Relaxed crystal structures

Ta4MoC4 (I4/m), relaxed in r2SCAN+rVV10:
{"group": "I4/m", "cell": {"a": 6.927, "c": 4.439}, "sites": [["Ta", "8h", 0.1942, 0.3934, 0], ["Mo", "2a", 0, 0, 0], ["C", "8h", 0.0986, 0.6995, 0]]}

Ta3AlC (Cmcm), relaxed in r2SCAN+rVV10:
{"group": "Cmcm", "cell": {"a": 3.159, "b": 10.945, "c": 8.489}, "sites": [["Ta", "4c", 0, 0.0439, 0.25], ["Ta", "8f", 0, 0.3665, 0.044], ["Al", "4c", 0, 0.744, 0.25], ["C", "4a", 0, 0, 0]]}

Ta5Ga2As (Fmmm), relaxed in r2SCAN+rVV10:
{"group": "Fmmm", "cell": {"a": 5.121, "b": 14.201, "c": 14.383}, "sites": [["Ta", "8g", 0.2505, 0, 0], ["Ta", "16m", 0, 0.1014, 0.3255], ["Ta", "16m", 0, 0.1781, 0.1007], ["Ga", "8f", 0.25, 0.25, 0.25], ["Ga", "8i", 0, 0, 0.1664], ["As", "8h", 0, 0.3342, 0]]}

Ta5Ga2As (I4/mcm), relaxed in r2SCAN+rVV10:
{"group": "I4/mcm", "cell": {"a": 6.597, "c": 12.009}, "sites": [["Ta", "4c", 0, 0, 0], ["Ta", "16l", 0.1634, 0.6634, 0.1527], ["As", "4a", 0, 0, 0.25], ["Ga", "8h", 0.3679, 0.8679, 0]]}

Ta8Co (I4/mmm), relaxed in r2SCAN+rVV10:
{"group": "I4/mmm", "cell": {"a": 9.617, "c": 3.326}, "sites": [["Ta", "8h", 0.3384, 0.3384, 0], ["Ta", "8i", 0.3311, 0, 0], ["Co", "2a", 0, 0, 0]]}

Ta5Ge2As (I4/mcm), relaxed in r2SCAN+rVV10:
{"group": "I4/mcm", "cell": {"a": 6.594, "c": 12.01}, "sites": [["Ta", "4c", 0, 0, 0], ["Ta", "16l", 0.1602, 0.6602, 0.1541], ["As", "4a", 0, 0, 0.25], ["Ge", "8h", 0.3635, 0.8635, 0]]}
